Relaxed structures: R-3m Sb2Te3(0001) on Pmna PdP2O6(210)

4 cells of Sb2Te3(0001) on 1 of PdP2O6(210), with [1-210] along [001]; the film is strained by +3.7% and −3.1% in the plane and −0.2% along its normal. The learned potential PET-MAD placed the film on the substrate, for up to three pairs of terminations. DFT then relaxed up to 6 Å on each side of the interface, with the rest of the substrate held and the rest of the film rigid, and the same atoms of each slab alone.

The interface (60 O, 20 P, 10 Pd, 24 Sb and 36 Te atoms), relaxed in r2SCAN+rVV10:
150
Lattice="4.148 0 0 0 15.3867 0 0 0 61.44" pbc="T T F"
O 3.645 0.174 6.973
O 2.579 7.865 6.976
O 1.21 1.699 8.148
P 0.17 0.472 8.227
P 1.909 8.164 8.232
O 0.873 9.397 8.153
O 2.873 3.456 8.746
Pd 1.98 5.273 8.823
O 3.355 11.147 8.762
Pd 0.106 12.961 8.831
O 0.948 14.748 8.947
O 1.133 7.055 8.956
P 2.225 2.192 9.262
P 4.006 9.881 9.27
O 3.31 1.06 9.37
O 2.922 8.748 9.372
O 1.461 2.266 10.561
O 2.866 5.66 10.604
O 0.624 9.95 10.569
O 3.357 13.361 10.602
P 2.071 5.676 11.88
O 1.04 6.885 11.873
P 0.002 13.37 11.879
O 1.033 14.577 11.874
O 1.304 4.465 12.308
O 0.77 12.159 12.301
Pd 2.12 2.647 12.403
Pd 4.107 10.338 12.405
O 2.841 0.791 12.585
O 3.381 8.484 12.585
O 3.111 6.07 13.022
P 0 7.276 13.016
O 3.111 13.763 13.022
P 2.074 14.969 13.016
O 2.841 3.107 14.231
O 3.381 10.8 14.231
O 0.767 7.267 14.299
O 1.307 14.96 14.299
P 2.074 3.097 15.513
O 1.037 4.303 15.508
P 0 10.791 15.513
O 1.037 11.997 15.508
O 1.307 1.889 15.944
O 0.767 9.583 15.944
Pd 2.074 0.05 16.081
Pd 0 7.743 16.081
O 3.381 5.903 16.218
O 2.841 13.596 16.218
P 0 4.695 16.649
P 2.074 12.389 16.649
O 3.111 3.489 16.654
O 3.111 11.182 16.654
O 2.841 0.526 17.863
O 0.767 4.686 17.931
O 3.381 8.219 17.863
O 1.307 12.379 17.931
P 2.074 0.516 19.146
O 1.037 1.723 19.14
P 0 8.21 19.146
O 1.037 9.416 19.14
O 0.733 6.987 19.606
O 1.342 14.68 19.607
O 3.322 3.307 19.704
Pd 4.101 5.129 19.694
O 2.9 11 19.704
Pd 2.122 12.822 19.694
P 4.121 2.158 20.247
P 2.101 9.852 20.247
O 3.115 0.923 20.292
O 3.107 8.617 20.292
O 0.699 2.314 21.544
O 3.287 5.397 21.516
O 1.375 10.008 21.545
O 2.937 13.09 21.515
O 0.938 6.709 22.616
O 1.139 14.402 22.617
P 4.025 5.54 22.808
P 2.2 13.234 22.807
O 3.404 0.651 23.104
O 2.821 8.345 23.104
Pd 3.98 2.521 23.428
Pd 2.244 10.215 23.428
O 0.578 4.394 23.482
O 1.499 12.088 23.482
P 1.954 7.274 23.714
P 0.122 14.967 23.715
O 2.97 6.046 23.898
O 3.255 13.739 23.898
O 1.228 7.568 24.965
O 0.849 15.261 24.966
Te 3.137 2.03 25.898
Te 3.088 9.724 25.898
Te 1 5.437 26.607
Te 1.077 13.131 26.607
Sb 1.022 2.913 27.736
Sb 1.057 10.607 27.736
Sb 3.075 6.633 28.361
Sb 3.154 14.326 28.361
Te 3.137 4.309 30.05
Te 3.088 12.002 30.05
Te 1.048 0.414 30.285
Te 1.03 8.108 30.285
Sb 3.116 1.829 32.146
Sb 1.042 5.676 32.146
Sb 3.116 9.523 32.146
Sb 1.042 13.369 32.146
Te 1.037 3.135 33.842
Te 3.111 6.981 33.842
Te 1.037 10.828 33.842
Te 3.111 14.675 33.842
Te 1.047 0.438 36.872
Te 3.121 4.285 36.872
Te 1.047 8.132 36.872
Te 3.121 11.978 36.872
Sb 3.122 1.739 38.563
Sb 1.047 5.585 38.563
Sb 3.122 9.432 38.563
Sb 1.047 13.279 38.563
Te 1.045 3.066 40.532
Te 3.119 6.913 40.532
Te 1.045 10.759 40.532
Te 3.119 14.606 40.532
Sb 1.042 0.547 42.5
Sb 3.116 4.394 42.5
Sb 1.042 8.24 42.5
Sb 3.116 12.087 42.5
Te 3.111 1.852 44.196
Te 1.037 5.699 44.196
Te 3.111 9.546 44.196
Te 1.037 13.392 44.196
Te 1.047 3.003 47.225
Te 3.121 6.849 47.225
Te 1.047 10.696 47.225
Te 3.121 14.543 47.225
Sb 1.047 0.456 48.917
Sb 3.122 4.303 48.917
Sb 1.047 8.15 48.917
Sb 3.122 11.996 48.917
Te 3.122 1.837 50.874
Te 1.048 5.683 50.874
Te 3.122 9.53 50.874
Te 1.048 13.377 50.874
Sb 1.053 3.196 52.841
Sb 3.127 7.043 52.841
Sb 1.053 10.889 52.841
Sb 3.127 14.736 52.841
Te 1.051 0.677 54.529
Te 3.125 4.524 54.529
Te 1.051 8.37 54.529
Te 3.125 12.217 54.529

The strained slab of R-3m Sb2Te3(0001) alone (24 Sb and 36 Te atoms), relaxed in r2SCAN+rVV10:
60
Lattice="4.148 0 0 0 15.3867 0 0 0 43.2" pbc="T T F"
Te 3.112 1.58 7.603
Te 1.038 5.427 7.603
Te 3.112 9.274 7.603
Te 1.038 13.12 7.603
Sb 1.038 2.908 9.285
Sb 3.112 6.754 9.285
Sb 1.038 10.601 9.285
Sb 3.112 14.448 9.285
Te 1.036 0.423 11.253
Te 3.11 4.269 11.253
Te 1.036 8.116 11.253
Te 3.11 11.963 11.253
Sb 3.112 1.803 13.214
Sb 1.038 5.65 13.214
Sb 3.112 9.497 13.214
Sb 1.038 13.344 13.214
Te 1.033 3.109 14.91
Te 3.107 6.956 14.91
Te 1.033 10.802 14.91
Te 3.107 14.649 14.91
Te 1.043 0.412 17.94
Te 3.117 4.259 17.94
Te 1.043 8.106 17.94
Te 3.117 11.952 17.94
Sb 3.118 1.713 19.631
Sb 1.043 5.559 19.631
Sb 3.118 9.406 19.631
Sb 1.043 13.253 19.631
Te 1.041 3.04 21.6
Te 3.115 6.887 21.6
Te 1.041 10.733 21.6
Te 3.115 14.58 21.6
Sb 1.038 0.521 23.568
Sb 3.112 4.368 23.568
Sb 1.038 8.215 23.568
Sb 3.112 12.061 23.568
Te 3.107 1.827 25.264
Te 1.033 5.673 25.264
Te 3.107 9.52 25.264
Te 1.033 13.367 25.264
Te 1.043 2.977 28.293
Te 3.117 6.824 28.293
Te 1.043 10.67 28.293
Te 3.117 14.517 28.293
Sb 1.043 0.431 29.985
Sb 3.118 4.277 29.985
Sb 1.043 8.124 29.985
Sb 3.118 11.971 29.985
Te 3.118 1.811 31.942
Te 1.044 5.658 31.942
Te 3.118 9.504 31.942
Te 1.044 13.351 31.942
Sb 1.049 3.17 33.909
Sb 3.123 7.017 33.909
Sb 1.049 10.864 33.909
Sb 3.123 14.71 33.909
Te 1.047 0.651 35.597
Te 3.121 4.498 35.597
Te 1.047 8.345 35.597
Te 3.121 12.191 35.597
